Relaxed surfaces of Lu6Pt7Mg (R-3)

Miller indices refer to the conventional cell with roughly a = 12.7 Å, c = 5.7 Å. A slab's termination, or an adsorbate's site, needn't be the most stable one. Unless it was free, the lattice is the bulk crystal's, which may come from another functional.

A (11-20) slab (24 Lu, 4 Mg and 28 Pt atoms), relaxed in r2SCAN:
56
Lattice="5.8283 0 0 -1.9428 14.6274 0 0 0 27.9077" pbc="T T F"
Mg 1.198 14.611 7.84
Pt -1.784 14.428 7.883
Lu -0.724 11.998 8.493
Lu 3.087 4.717 8.579
Pt 2.151 12.02 8.743
Pt 0.162 4.589 8.751
Lu 0.96 2.018 9.288
Lu 3.013 9.338 9.372
Pt 3.821 2.144 9.54
Pt 0.095 9.523 9.662
Lu 0.807 6.837 10.202
Pt 3.705 6.74 10.442
Pt 0.062 14.053 10.413
Lu 2.969 14.112 10.355
Pt 4.07 11.499 11.107
Pt 2.069 4.175 11.158
Lu 4.973 4.157 11.31
Lu 1.163 11.476 11.333
Pt 0.043 1.549 12.087
Lu 2.889 1.607 12.149
Pt 1.969 8.8 12.084
Lu -1.012 8.926 12.198
Pt -0.033 6.337 12.998
Lu 2.833 6.196 13.063
Lu -0.989 13.51 13.071
Pt 1.962 13.632 13.114
Mg 0.959 3.659 13.935
Pt 0.014 10.973 13.946
Pt 3.872 3.654 13.962
Mg 2.926 10.968 13.972
Pt 1.923 0.995 14.794
Lu 4.874 1.117 14.837
Lu 1.052 8.431 14.845
Pt 3.918 8.291 14.91
Lu 4.897 5.702 15.709
Pt 1.917 5.828 15.823
Lu 0.996 13.02 15.759
Pt 3.843 13.079 15.82
Lu 2.722 3.151 16.574
Lu -1.087 10.47 16.597
Pt 1.816 10.452 16.749
Pt -0.184 3.128 16.8
Pt 3.823 0.575 17.494
Pt 0.18 7.887 17.465
Lu 0.917 0.516 17.553
Lu 3.079 7.791 17.705
Pt 3.791 5.105 18.246
Pt 0.064 12.483 18.367
Lu 0.873 5.289 18.535
Lu 2.925 12.609 18.619
Pt 1.735 2.607 19.164
Pt 3.723 10.038 19.156
Lu 0.799 9.91 19.328
Lu 4.609 2.629 19.415
Pt 5.67 0.199 20.025
Mg 2.687 0.017 20.068

A (11-20) slab (12 Lu, 2 Mg and 14 Pt atoms), relaxed in r2SCAN with the first 12 atoms held:
28
Lattice="5.8283 0 0 1.9428 7.3137 0 0 0 27.0227" pbc="T T F"
Pt 1.984 4.196 11.158
Lu 4.926 4.165 11.304
Pt 5.787 1.505 12.089
Lu 2.845 1.616 12.189
Pt 5.787 6.348 13.023
Lu 2.845 6.206 13.069
Mg 0.971 3.657 13.954
Pt 3.886 3.657 13.954
Lu 4.926 1.108 14.839
Pt 1.984 0.966 14.885
Lu 4.926 5.698 15.719
Pt 1.984 5.808 15.819
Mg 3.035 0.018 7.833
Pt 2.051 7.127 7.891
Lu 3.059 4.664 8.504
Pt 5.924 4.77 8.724
Lu 0.847 2.073 9.283
Pt 3.725 2.099 9.577
Lu 6.776 6.803 10.344
Pt 3.857 6.767 10.403
Lu 2.753 3.145 16.556
Pt 5.673 3.132 16.764
Pt 4.058 0.569 17.446
Lu 1.152 0.474 17.728
Pt 3.788 5.051 18.267
Lu 6.666 5.332 18.535
Pt 1.715 2.799 19.139
Lu 4.627 2.551 19.325

A (14-50) slab (30 Lu, 5 Mg and 35 Pt atoms), relaxed in r2SCAN:
70
Lattice="5.8283 0 0 1.9428 19.3502 0 0 0 24.961" pbc="T T F"
Lu 2.914 0.006 7.627
Lu 4.91 2.781 7.631
Lu 1.086 5.61 7.668
Lu 4.783 10.99 7.673
Lu 6.726 13.835 7.727
Lu 2.953 16.544 7.716
Mg 2.916 8.309 7.821
Pt 1.987 2.796 7.895
Pt 3.996 5.533 7.891
Pt 5.824 8.292 7.899
Pt 1.874 11.082 7.911
Pt 3.867 13.804 7.921
Pt 5.819 16.574 7.921
Pt 1.944 19.334 7.897
Pt 5.931 4.206 9.945
Pt 3.865 1.352 9.968
Pt 5.807 12.378 10.026
Pt 1.932 15.203 10.034
Pt 3.884 18.014 10.025
Lu 0.934 1.423 10.118
Lu 3.019 4.116 10.131
Lu 4.804 6.961 10.092
Lu 1.021 9.636 10.084
Lu 2.931 12.468 10.114
Mg 4.848 15.196 10.101
Lu 6.775 17.932 10.098
Pt 1.895 6.824 10.167
Pt 3.943 9.75 10.166
Lu 6.743 13.844 12.404
Lu 2.976 16.57 12.403
Lu 2.984 0.081 12.471
Pt 1.943 2.764 12.481
Mg 4.857 2.764 12.481
Lu 0.901 5.448 12.49
Pt 3.833 5.567 12.505
Pt 5.797 8.278 12.477
Pt 1.961 11.077 12.469
Pt 3.867 13.802 12.492
Pt 5.86 16.6 12.484
Pt 1.996 19.312 12.456
Lu 2.853 8.309 12.558
Lu 4.914 11.035 12.557
Lu 0.866 1.413 14.83
Lu 2.952 4.106 14.843
Lu 2.897 12.411 14.847
Pt 1.885 15.129 14.795
Pt 3.933 18.055 14.794
Pt 1.944 6.865 14.936
Lu 4.882 6.946 14.863
Mg 0.98 9.682 14.86
Pt 3.896 9.676 14.927
Pt 5.85 12.501 14.935
Lu 4.807 15.243 14.878
Lu 6.853 17.918 14.869
Pt 3.782 1.323 15.016
Pt 5.849 4.177 14.993
Pt 5.838 8.305 17.041
Pt 1.961 11.075 17.04
Pt 1.898 2.733 17.066
Pt 3.885 5.545 17.064
Pt 3.955 13.797 17.05
Mg 2.912 16.57 17.14
Pt 5.833 16.587 17.062
Pt 7.66 19.345 17.07
Lu 2.876 8.335 17.245
Lu 4.93 11.044 17.234
Lu 4.804 2.748 17.33
Lu 0.972 5.523 17.334
Lu 6.874 13.889 17.288
Lu 4.743 19.269 17.293

A (10-10) slab (18 Lu, 3 Mg and 21 Pt atoms), relaxed in r2SCAN:
42
Lattice="5.8283 0 0 0 12.6677 0 0 0 25.7855" pbc="T T F"
Lu 4.553 10.883 7.748
Pt 1.65 11.089 7.897
Lu 0.798 1.034 8.158
Pt 3.734 0.875 8.439
Lu 2.946 3.695 8.695
Pt 0 3.656 8.936
Mg 4.827 6.362 9.299
Pt 1.883 6.234 9.431
Lu 1.08 8.953 9.579
Pt 4.023 9.113 9.849
Pt 5.633 11.802 10.18
Lu 2.726 11.811 10.381
Pt 1.909 1.907 10.724
Lu 4.85 1.801 10.874
Pt 3.77 4.437 11.368
Lu 0.861 4.587 11.362
Lu 2.98 7.197 11.787
Pt 0.019 7.32 11.854
Pt 1.989 9.855 12.292
Lu 4.96 10.029 12.339
Mg 0.971 0 12.893
Pt 3.886 0 12.893
Lu 2.811 2.639 13.446
Pt 5.782 2.812 13.493
Pt 1.924 5.347 13.931
Lu 4.791 5.47 13.999
Lu 1.082 8.081 14.424
Pt 4.001 8.231 14.418
Lu 2.921 10.867 14.912
Pt 0.034 10.761 15.062
Lu 5.045 0.857 15.405
Pt 2.138 0.866 15.605
Pt 3.748 3.554 15.936
Lu 0.863 3.715 16.206
Pt 0.059 6.434 16.355
Mg 2.944 6.305 16.487
Pt 1.943 9.011 16.849
Lu 4.826 8.972 17.09
Pt 4.037 11.793 17.347
Lu 1.144 11.633 17.627
Pt 0.293 1.579 17.889
Lu 3.218 1.785 18.038

A (3-2-12) slab (30 Lu, 5 Mg and 35 Pt atoms), relaxed in r2SCAN:
70
Lattice="8.2817 0 0 2.7345 13.6734 0 0 0 24.9404" pbc="T T F"
Lu 2.684 10.761 7.634
Lu 5.52 0.967 7.658
Lu 8.328 2.893 7.733
Lu 2.823 4.928 7.692
Lu 8.159 8.737 7.67
Lu 5.444 12.746 7.748
Mg 5.5 6.824 7.813
Pt 0.006 0.023 7.938
Pt 2.752 1.962 7.924
Pt 5.547 3.873 7.902
Pt 8.319 5.817 7.899
Pt 2.662 7.843 7.88
Pt 5.457 9.815 7.895
Pt 8.206 11.692 7.909
Pt 6.882 1.946 10.045
Pt 1.39 3.94 10.037
Lu 4.123 8.742 10.046
Pt 9.628 9.788 9.954
Pt 4.06 11.674 10.037
Pt 6.886 13.669 10.04
Mg 1.374 0.981 10.119
Lu 4.109 2.895 10.103
Lu 6.863 4.918 10.066
Pt 4.063 5.814 10.148
Lu 9.62 6.867 10.141
Pt 6.919 7.848 10.126
Lu 6.876 10.711 10.141
Lu 9.641 12.726 10.106
Lu 8.282 2.876 12.402
Pt 5.53 3.91 12.445
Lu 2.643 10.674 12.437
Lu 5.428 12.718 12.399
Lu 5.468 0.999 12.538
Pt 2.734 1.937 12.47
Lu 2.775 4.83 12.542
Pt 8.273 5.775 12.464
Lu 5.56 6.874 12.503
Pt 2.798 7.77 12.485
Mg 8.243 8.774 12.47
Pt 5.405 9.778 12.455
Pt 8.212 11.773 12.476
Pt 10.956 13.638 12.495
Lu 1.36 0.98 14.838
Mg 4.095 2.894 14.821
Lu 6.844 4.822 14.834
Lu 9.609 6.838 14.8
Pt 9.566 9.7 14.815
Lu 6.865 10.681 14.799
Pt 4.141 11.735 14.792
Pt 6.869 1.929 14.895
Pt 1.317 3.879 14.9
Pt 4.144 5.874 14.903
Lu 4.08 8.806 14.895
Lu 9.623 12.63 14.875
Pt 6.813 13.608 14.903
Pt 6.857 7.761 14.986
Pt 8.203 0.002 17.039
Pt 2.717 1.913 17.017
Pt 5.463 3.852 17.002
Pt 8.28 5.856 17.032
Pt 2.747 7.733 17.045
Pt 8.166 11.731 17.042
Pt 5.542 9.705 17.061
Mg 2.704 10.724 17.127
Lu 5.422 0.981 17.207
Lu 2.759 4.802 17.192
Lu 5.38 12.621 17.249
Lu 8.231 2.908 17.283
Lu 5.519 6.787 17.307
Lu 8.326 8.811 17.271

A (41-50) slab (30 Lu, 5 Mg and 35 Pt atoms), relaxed in r2SCAN with the first 28 atoms held:
70
Lattice="5.8283 0 0 -1.9428 19.3502 0 0 0 28.6565" pbc="T T F"
Pt 0.042 15.324 12.073
Lu 2.983 15.462 12.132
Lu 0.903 3.41 12.408
Pt 3.844 3.291 12.498
Pt -0.042 10.652 12.707
Lu 2.845 10.67 12.855
Mg -0.971 17.968 13.131
Pt 1.943 17.968 13.131
Lu 2.983 5.916 13.408
Pt 0.042 5.934 13.556
Pt 1.984 13.295 13.765
Lu -0.903 13.176 13.855
Lu 2.845 1.124 14.131
Pt -0.042 1.261 14.189
Pt 1.984 8.414 14.467
Lu 4.926 8.551 14.526
Lu 0.903 15.849 14.802
Pt 3.844 15.73 14.892
Pt 1.901 3.741 15.101
Lu 4.788 3.759 15.249
Mg 0.971 11.057 15.525
Pt 3.886 11.057 15.525
Lu 2.983 18.355 15.802
Pt 0.042 18.374 15.95
Lu 1.04 6.265 16.249
Pt 3.927 6.384 16.159
Lu 2.845 13.563 16.525
Pt -0.042 13.701 16.583
Lu 2.567 17.271 7.724
Pt -0.348 17.243 7.976
Lu 0.85 0.492 8.64
Pt 3.767 0.352 8.921
Lu -1.108 14.945 9.331
Pt 1.826 15.274 9.54
Lu 2.976 3.057 9.681
Pt 0.015 2.935 9.87
Lu 4.739 10.282 10.104
Pt 1.83 10.269 10.295
Pt 3.672 17.598 10.329
Lu 0.746 17.641 10.53
Mg 4.863 5.544 10.8
Pt 1.94 5.417 10.883
Lu 1.15 12.857 10.938
Pt 4.085 12.817 11.189
Pt 1.937 0.942 11.328
Lu 4.88 0.776 11.466
Lu 1.074 8.001 11.654
Pt 4.043 8.159 11.853
Pt 3.703 1.567 16.776
Lu 0.826 1.645 17.037
Lu 2.89 8.907 17.196
Pt -0.003 8.769 17.327
Pt 1.944 16.193 17.51
Lu -0.969 16.173 17.572
Pt -0.005 4.256 17.771
Mg 2.896 4.121 17.856
Lu -0.795 11.424 18.15
Pt 2.118 11.425 18.333
Pt -1.835 18.618 18.433
Lu 1.126 18.805 18.607
Pt 1.922 6.732 18.779
Lu 4.786 6.628 18.967
Pt 3.79 13.919 19.147
Lu 0.918 14.073 19.419
Pt 4.002 9.359 19.747
Lu 1.102 9.172 20
Pt 0.143 16.661 19.994
Mg 3.074 16.492 20.111
Pt 0.283 11.702 20.723
Lu 3.205 11.833 20.919

A (21-30) slab (48 Lu, 8 Mg and 56 Pt atoms), relaxed in r2SCAN:
112
Lattice="5.8283 0 0 0 33.5155 0 0 0 25.0813" pbc="T T F"
Lu 4.667 9.602 7.795
Lu 4.734 14.391 7.778
Lu 4.722 19.153 7.772
Lu 4.596 23.974 7.807
Lu 4.734 28.814 7.766
Lu 4.729 33.412 7.796
Mg 4.764 4.76 7.911
Pt 1.7 23.966 7.898
Pt 1.914 4.764 7.951
Pt 1.775 9.534 7.987
Pt 1.838 14.407 7.961
Pt 1.818 19.179 7.972
Pt 1.792 28.871 7.963
Pt 1.799 33.374 7.994
Lu 1.027 2.364 8.911
Lu 1.073 26.372 8.939
Lu 0.997 7.105 8.989
Lu 1.083 11.989 8.996
Lu 1.059 21.599 9.025
Lu 1.045 16.787 9.066
Pt 3.997 21.541 9.133
Pt 4.007 26.412 9.101
Mg 0.926 31.118 9.124
Pt 3.86 31.116 9.122
Pt 3.993 2.276 9.171
Pt 3.971 7.234 9.198
Pt 4.037 11.992 9.191
Pt 4.043 16.783 9.2
Lu 2.941 4.75 10.441
Pt 5.676 9.557 10.443
Pt 5.767 14.358 10.448
Pt 5.744 23.965 10.406
Pt 5.684 0.041 10.475
Pt 5.818 4.723 10.546
Lu 2.934 14.428 10.542
Lu 2.909 19.138 10.541
Pt 5.75 19.212 10.458
Mg 2.837 23.967 10.467
Pt 5.658 28.708 10.461
Lu 2.777 28.797 10.478
Lu 2.797 33.448 10.51
Lu 2.789 9.557 10.585
Pt 1.832 2.377 11.657
Pt 1.856 26.361 11.719
Pt 1.959 7.081 11.76
Pt 1.968 12.05 11.761
Pt 1.893 16.778 11.803
Mg 4.896 16.786 11.827
Pt 1.883 21.53 11.763
Lu 4.802 21.652 11.82
Lu 4.798 26.272 11.778
Lu 4.906 31.148 11.802
Lu 4.767 2.362 11.908
Lu 4.927 7.181 11.862
Lu 4.931 11.917 11.867
Pt 1.941 31.124 11.958
Pt 3.887 28.725 13.124
Lu 0.898 14.417 13.214
Lu 0.901 19.153 13.219
Lu 1.061 23.972 13.173
Lu 1.03 0.062 13.303
Lu 1.026 4.682 13.262
Pt 3.945 4.804 13.318
Mg 0.932 9.548 13.255
Pt 3.935 9.555 13.278
Pt 3.861 14.284 13.32
Pt 3.869 19.253 13.321
Lu 0.923 28.702 13.279
Pt 3.996 23.957 13.425
Pt 3.972 33.488 13.363
Lu 2.92 7.195 14.541
Lu 2.894 11.905 14.539
Lu 3.039 16.777 14.497
Pt 0.01 21.611 14.535
Mg 2.991 2.367 14.615
Pt 0.078 7.122 14.623
Pt 0.061 11.975 14.633
Pt 0.153 16.776 14.639
Lu 2.888 21.583 14.641
Pt 0.145 26.293 14.606
Lu 3.031 26.401 14.572
Pt 0.17 31.141 14.62
Lu 3.051 31.052 14.603
Pt 0.085 2.368 14.676
Pt 1.832 4.792 15.948
Pt 1.785 9.551 15.882
Pt 1.792 14.342 15.89
Pt 1.857 19.1 15.883
Pt 1.835 24.057 15.911
Lu 4.783 9.546 16.015
Pt 1.969 28.733 15.96
Mg 4.902 28.731 15.957
Pt 1.821 33.437 15.98
Lu 4.769 4.735 16.057
Lu 4.746 14.345 16.085
Lu 4.832 19.229 16.092
Lu 4.755 33.477 16.142
Lu 4.802 23.969 16.171
Pt 4.011 7.155 17.11
Pt 3.991 11.926 17.12
Pt 4.053 16.8 17.095
Pt 3.914 21.569 17.131
Pt 4.029 26.475 17.088
Pt 4.036 30.978 17.118
Pt 4.129 2.368 17.183
Mg 1.064 21.574 17.17
Lu 1.233 2.36 17.274
Lu 1.106 7.181 17.309
Lu 1.095 11.942 17.303
Lu 1.161 16.732 17.287
Lu 1.099 26.437 17.285
Lu 1.094 31.035 17.315

A (10-11) slab (24 Lu, 4 Mg and 28 Pt atoms), relaxed in r2SCAN:
56
Lattice="7.5673 0 0 -1.4963 13.8636 0 0 0 25.5341" pbc="T T F"
Mg -0.573 12.327 7.87
Pt 4.572 2.653 8.116
Pt -0.087 9.665 8.278
Lu 3.794 13.84 8.354
Lu 0.89 6.992 8.465
Pt 4.703 11.18 8.911
Lu 2.226 1.503 8.958
Pt 1.359 4.248 8.974
Lu 5.252 8.267 9.114
Pt 1.511 12.683 9.587
Pt 6.265 5.695 9.71
Lu 2.28 9.881 9.737
Lu 6.736 2.792 9.837
Pt 7.54 0.044 10.072
Lu 3.784 4.302 10.302
Pt 2.939 7.151 10.393
Lu -0.736 11.017 10.624
Pt 4.419 1.267 10.815
Pt 0.035 8.214 10.919
Lu 3.844 12.441 11.336
Lu 0.832 5.495 11.443
Pt 1.633 2.622 11.527
Pt 4.552 9.523 11.62
Lu 0.694 13.74 12.047
Lu 5.269 6.758 12.158
Pt 6.004 3.967 12.345
Pt 1.579 10.923 12.342
Mg 6.828 1.105 12.672
Mg 2.278 8.115 12.862
Pt 3.103 5.254 13.189
Pt 6.032 12.161 13.192
Lu 3.837 2.462 13.376
Lu -0.651 9.344 13.487
Pt 3.059 13.561 13.914
Pt -0.094 6.599 14.007
Lu 0.707 3.726 14.091
Lu 3.767 10.643 14.198
Pt 1.504 1.006 14.615
Pt 4.688 7.953 14.719
Lu 0.779 12.067 14.91
Pt 6.167 2.069 15.141
Lu 5.322 4.918 15.232
Pt 1.567 9.176 15.462
Lu 2.37 6.428 15.697
Pt 2.842 3.525 15.824
Lu 5.33 13.203 15.797
Pt 6.099 10.401 15.947
Lu 3.854 0.954 16.42
Pt 0.181 4.973 16.56
Lu -0.687 7.718 16.576
Pt 2.907 11.904 16.623
Lu 0.649 2.228 17.069
Lu 3.817 9.244 17.18
Pt 0.13 13.419 17.256
Pt 4.534 6.567 17.418
Mg 0.616 10.757 17.664

A (07-72) slab (48 Lu, 8 Mg and 56 Pt atoms), relaxed in r2SCAN:
112
Lattice="12.6677 0 0 0 15.4413 0 0 0 25.0803" pbc="T T F"
Lu 8.273 13.595 7.747
Lu 0.979 0.286 7.814
Lu 11.894 4.781 7.765
Lu 4.714 7.112 7.831
Lu 10.116 9.187 7.756
Lu 2.747 11.52 7.833
Mg 6.446 2.581 7.892
Pt 9.17 3.686 7.894
Pt 1.96 5.892 7.927
Pt 7.429 8.076 7.94
Pt 3.623 1.443 7.995
Pt 0.047 10.461 7.99
Pt 5.527 12.485 8.023
Pt 10.991 14.591 7.991
Lu 1.676 8.427 8.92
Lu 10.772 1.733 8.979
Lu 3.627 3.986 8.958
Lu 8.987 6.178 9.05
Lu 7.159 10.519 9.044
Lu 5.369 15.055 8.994
Pt 0.75 2.836 9.144
Pt 6.238 5.146 9.138
Pt 4.355 9.567 9.13
Pt 9.843 11.676 9.111
Pt 8.053 0.58 9.177
Pt 11.643 7.245 9.185
Mg 12.644 12.848 9.169
Pt 2.65 13.941 9.209
Lu 8.157 3.252 10.407
Pt 10.941 4.409 10.44
Pt 3.69 6.607 10.424
Pt 9.185 8.816 10.447
Pt 7.353 13.204 10.406
Pt 0.066 0.039 10.474
Lu 2.685 1.15 10.547
Pt 5.472 2.19 10.534
Lu 0.955 5.431 10.491
Mg 6.397 7.689 10.507
Lu 11.805 9.983 10.502
Pt 1.944 10.992 10.503
Lu 10.037 14.262 10.508
Lu 4.605 12.146 10.611
Pt 9.949 1.425 11.744
Pt 0.956 8.059 11.667
Lu 7.227 0.227 11.844
Mg 12.607 2.535 11.797
Pt 2.85 3.722 11.769
Lu 5.466 4.837 11.801
Pt 8.243 5.807 11.784
Lu 3.671 9.087 11.812
Pt 6.351 10.228 11.784
Lu 1.74 13.521 11.828
Pt 4.492 14.744 11.758
Lu 10.914 6.969 11.909
Lu 8.981 11.364 11.873
Pt 11.721 12.451 11.972
Pt 7.281 2.885 13.108
Lu 10.02 3.972 13.208
Lu 8.088 8.367 13.172
Lu 11.774 15.109 13.237
Pt 1.842 0.592 13.322
Lu 4.594 1.815 13.252
Pt 12.65 5.108 13.296
Lu 2.663 6.249 13.268
Pt 10.758 9.529 13.297
Lu 0.868 10.499 13.28
Pt 3.484 11.614 13.311
Mg 6.394 12.801 13.283
Pt 9.053 13.911 13.337
Pt 5.377 7.277 13.413
Lu 1.729 3.191 14.469
Pt 0.862 13.146 14.547
Lu 3.649 14.187 14.533
Lu 8.965 1.074 14.572
Pt 4.39 4.344 14.577
Lu 7.196 5.354 14.578
Pt 9.817 6.52 14.633
Mg 12.605 7.647 14.573
Lu 5.379 9.905 14.589
Pt 8.061 10.927 14.64
Pt 6.267 15.297 14.606
Pt 11.648 2.133 14.675
Pt 2.644 8.73 14.656
Lu 10.844 12.084 14.674
Pt 3.684 1.395 15.871
Mg 6.358 2.488 15.911
Pt 7.358 8.091 15.895
Pt 0.096 10.19 15.942
Pt 5.584 12.5 15.936
Pt 10.948 14.757 15.903
Pt 9.158 3.661 15.969
Lu 11.842 4.817 16.036
Pt 1.979 5.769 15.951
Lu 10.014 9.158 16.03
Lu 0.965 0.281 16.086
Lu 2.707 11.35 16.122
Lu 8.229 13.603 16.102
Lu 4.658 6.909 16.16
Pt 8.011 0.746 17.089
Pt 0.806 2.852 17.058
Pt 6.286 4.875 17.09
Pt 11.572 7.26 17.141
Pt 2.711 13.893 17.085
Lu 3.587 3.816 17.247
Lu 1.619 8.224 17.25
Pt 4.374 9.444 17.153
Pt 9.831 11.65 17.186
Mg 12.556 12.755 17.189
Lu 10.728 1.741 17.333
Lu 8.885 6.15 17.324
Lu 7.108 10.555 17.316
Lu 5.355 15.05 17.267

A (02-21) slab (36 Lu, 6 Mg and 42 Pt atoms), relaxed in r2SCAN:
84
Lattice="8.2817 0 0 2.8128 16.3229 0 0 0 27.2233" pbc="T T F"
Mg 6.682 1.278 7.865
Pt 6.612 6.998 8.001
Lu 5.39 4.52 8.202
Pt 8.023 15.278 8.207
Lu 6.853 12.657 8.313
Pt 4.141 1.97 8.679
Pt 5.254 10.302 8.734
Lu 5.393 15.76 8.835
Lu 4.104 7.65 8.865
Lu 1.411 2.621 9.228
Pt 2.858 5.137 9.317
Lu 2.601 10.724 9.347
Pt 4.237 13.213 9.304
Pt 8.288 0.149 9.724
Lu 8.359 5.678 9.738
Pt 1.545 8.116 9.9
Lu 9.791 13.888 9.852
Pt 6.955 3.11 10.072
Lu 7.042 8.755 10.213
Pt 8.307 11.404 10.349
Lu 5.469 0.458 10.533
Pt 5.635 6.022 10.709
Pt 6.92 14.162 10.773
Lu 4.137 3.5 11.089
Lu 5.456 11.657 11.161
Pt 2.675 0.933 11.286
Pt 4.125 9.105 11.359
Mg 2.804 6.506 11.698
Mg 4.142 14.7 11.658
Pt 1.334 3.914 11.813
Pt 2.693 12.117 11.926
Lu 8.276 1.395 12.188
Pt 8.211 6.986 12.349
Lu 9.703 9.541 12.253
Pt 9.647 15.126 12.476
Lu 6.905 4.423 12.728
Pt 6.906 9.984 12.949
Lu 8.274 12.596 12.887
Pt 5.513 1.868 13.066
Lu 5.509 7.465 13.198
Lu 6.885 15.628 13.299
Pt 4.184 4.874 13.611
Pt 5.504 13.119 13.612
Lu 2.804 2.364 13.925
Lu 4.179 10.528 14.025
Pt 4.175 16.125 14.157
Lu 1.415 5.396 14.337
Pt 2.782 8.008 14.274
Lu 2.783 13.57 14.495
Pt 8.323 2.866 14.747
Pt 9.759 11.006 14.875
Lu 6.882 0.274 15.035
Lu 8.267 8.452 14.97
Pt 6.995 5.876 15.297
Pt 8.354 14.079 15.41
Mg 6.884 11.487 15.526
Mg 5.546 3.292 15.565
Pt 4.201 0.737 15.937
Pt 5.563 8.887 15.865
Lu 4.232 6.335 16.063
Lu 5.551 14.493 16.134
Pt 2.769 3.83 16.451
Pt 4.053 11.97 16.514
Lu 1.406 1.211 16.69
Pt 1.381 6.588 16.874
Lu 2.646 9.237 17.011
Pt 2.733 14.882 17.151
Pt 8.143 9.876 17.323
Lu 8.179 4.105 17.372
Pt 6.87 1.52 17.499
Lu 9.611 12.315 17.485
Pt 5.451 4.779 17.92
Lu 7.087 7.269 17.876
Pt 6.83 12.855 17.907
Lu 8.277 15.371 17.995
Lu 4.295 2.232 18.388
Lu 5.584 10.343 18.358
Pt 4.434 7.69 18.489
Pt 5.547 16.022 18.544
Lu 2.835 5.336 18.911
Pt 1.665 2.714 19.016
Lu 4.298 13.472 19.021
Pt 3.076 10.995 19.223
Mg 0.194 0.391 19.359

A (3-1-21) slab (48 Lu, 8 Mg and 56 Pt atoms), relaxed in r2SCAN:
112
Lattice="10.6714 0 0 2.1829 14.9764 0 0 0 28.7547" pbc="T T F"
Mg 8.941 1.355 7.879
Pt 12.071 10.88 7.947
Pt 10.8 3.364 8.188
Lu 2.397 5.154 8.278
Lu 3.467 12.706 8.259
Lu 5.431 1.678 8.604
Lu 6.551 9.049 8.647
Pt 5.474 14.732 8.572
Pt 4.384 7.174 8.668
Lu 10.712 13.038 8.945
Pt 8.505 11.11 9.046
Pt 7.619 3.497 9.053
Lu 9.66 5.689 9.075
Pt 2.172 14.891 9.437
Lu 2.078 1.944 9.541
Lu 3.214 9.473 9.478
Pt 1.288 7.33 9.554
Pt 5.365 11.348 9.809
Pt 4.221 3.862 9.913
Lu 6.324 5.878 10.017
Lu 7.394 13.459 9.955
Pt 7.427 0.43 10.181
Lu 10.649 9.827 10.222
Pt 8.424 7.88 10.422
Lu 9.648 2.501 10.585
Pt 2.081 11.955 10.72
Pt 1.12 4.497 10.808
Mg 3.295 6.441 11.128
Mg 4.323 13.975 11.051
Pt 4.373 1.021 11.225
Pt 5.441 8.499 11.253
Lu 6.486 2.931 11.578
Lu 7.569 10.449 11.569
Pt 9.72 12.461 11.554
Pt 8.626 4.988 11.679
Lu 10.795 6.907 12.027
Lu 11.832 14.386 11.969
Pt 2.142 9.005 12.133
Pt 1.065 1.434 12.221
Lu 4.262 10.964 12.355
Lu 3.199 3.431 12.472
Pt 6.447 12.884 12.624
Pt 5.37 5.348 12.727
Lu 8.603 14.775 12.893
Lu 7.474 7.274 13
Pt 9.67 9.298 13.115
Pt 8.539 1.821 13.239
Lu 11.648 11.339 13.34
Lu 10.6 3.856 13.478
Pt 3.204 13.336 13.719
Lu 3.171 0.302 13.811
Pt 2.129 5.783 13.816
Lu 4.224 7.792 13.82
Pt 5.297 2.252 14.138
Pt 6.335 9.759 14.099
Mg 7.464 4.274 14.403
Mg 8.543 11.798 14.352
Pt 10.71 13.82 14.617
Pt 9.673 6.313 14.656
Lu 10.653 0.793 14.943
Lu 11.784 8.281 14.934
Pt 3.206 10.289 14.938
Pt 2.132 2.737 15.036
Lu 5.407 12.217 15.277
Lu 4.359 4.733 15.415
Pt 7.468 14.252 15.515
Pt 6.337 6.774 15.64
Lu 8.534 8.798 15.755
Lu 7.405 1.297 15.862
Pt 10.637 10.724 16.028
Pt 9.56 3.188 16.13
Lu 2.136 12.641 16.283
Lu 1.074 5.108 16.4
Pt 4.271 14.639 16.534
Pt 3.194 7.067 16.621
Lu 5.212 9.166 16.728
Lu 4.175 1.686 16.786
Pt 7.381 11.084 17.075
Pt 6.287 3.611 17.201
Lu 8.438 5.623 17.186
Lu 9.521 13.142 17.177
Pt 9.451 0.075 17.529
Pt 10.566 7.573 17.502
Mg 2.041 9.632 17.627
Mg 1.013 2.098 17.703
Pt 4.215 11.575 17.946
Pt 3.255 4.117 18.034
Lu 6.359 13.571 18.17
Pt 7.583 8.192 18.333
Lu 5.358 6.245 18.533
Pt 6.397 0.666 18.573
Lu 9.684 10.195 18.738
Lu 8.613 2.614 18.799
Pt 11.786 12.211 18.842
Pt 10.642 4.724 18.945
Pt 4.047 8.742 19.201
Lu 3.257 14.128 19.213
Pt 3.164 1.181 19.318
Lu 2.121 6.599 19.277
Pt 7.502 4.962 19.708
Lu 6.348 10.383 19.68
Pt 8.388 12.575 19.702
Lu 5.295 3.035 19.81
Lu 9.456 7.023 20.108
Pt 11.623 8.899 20.087
Pt 10.533 1.34 20.182
Lu 10.576 14.394 20.151
Lu 1.868 3.366 20.495
Lu 2.939 10.918 20.477
Pt 5.208 12.709 20.567
Pt 3.936 5.193 20.808
Mg 7.067 14.717 20.875
